Relaxed structures: Fm-3m Au(110) on P21/m ZrTe3(001)

2 cells of Au(110) on 1 of ZrTe3(001), with [001] along [010]; the film is strained by +1.7% and −3.4% in the plane and +1.6% along its normal. The learned potential PET-MAD placed the film on the substrate, for up to three pairs of terminations. DFT then relaxed up to 6 Å on each side of the interface, with the rest of the substrate held and the rest of the film rigid, and the same atoms of each slab alone.

The interface (Au16Te12Zr4), relaxed in r2SCAN+rVV10:
32
Lattice="3.9717 0 0 0 5.9159 0 0 0 43.2" pbc="T T F"
Te 0.996 0.997 6.754
Te 0.992 3.787 6.803
Zr 2.98 2.375 8.471
Te 2.979 5.337 9.616
Te 0.993 2.366 10.674
Zr 0.993 5.329 11.811
Te 2.979 0.789 13.55
Te 2.979 3.914 13.477
Te 0.993 2.373 16.851
Te 0.993 5.163 16.924
Zr 2.979 3.748 18.59
Te 2.979 0.793 19.741
Te 0.993 3.745 20.775
Zr 0.993 0.791 21.931
Te 2.979 2.263 23.577
Te 2.979 5.234 23.575
Au 2.974 2.265 26.277
Au 2.974 5.235 26.275
Au 0.989 0.792 27.65
Au 0.989 3.751 27.625
Au 2.975 2.275 29.127
Au 2.975 5.228 29.126
Au 0.989 0.793 30.614
Au 0.989 3.752 30.605
Au 2.975 2.273 32.09
Au 2.975 5.231 32.09
Au 0.988 0.794 33.541
Au 0.988 3.752 33.541
Au 2.975 2.269 35.118
Au 2.975 5.227 35.118
Au 0.992 0.789 36.431
Au 0.992 3.747 36.431

The strained slab of Fm-3m Au(110) alone (Au16), relaxed in r2SCAN+rVV10:
16
Lattice="3.9717 0 0 0 5.9159 0 0 0 24" pbc="T T F"
Au 2.975 2.273 6.935
Au 2.975 5.231 6.935
Au 0.989 0.794 8.242
Au 0.989 3.752 8.242
Au 2.975 2.273 9.81
Au 2.975 5.231 9.81
Au 0.989 0.795 11.243
Au 0.989 3.752 11.243
Au 2.975 2.273 12.75
Au 2.975 5.231 12.75
Au 0.988 0.794 14.2
Au 0.988 3.752 14.2
Au 2.975 2.269 15.777
Au 2.975 5.227 15.777
Au 0.992 0.789 17.091
Au 0.992 3.748 17.091
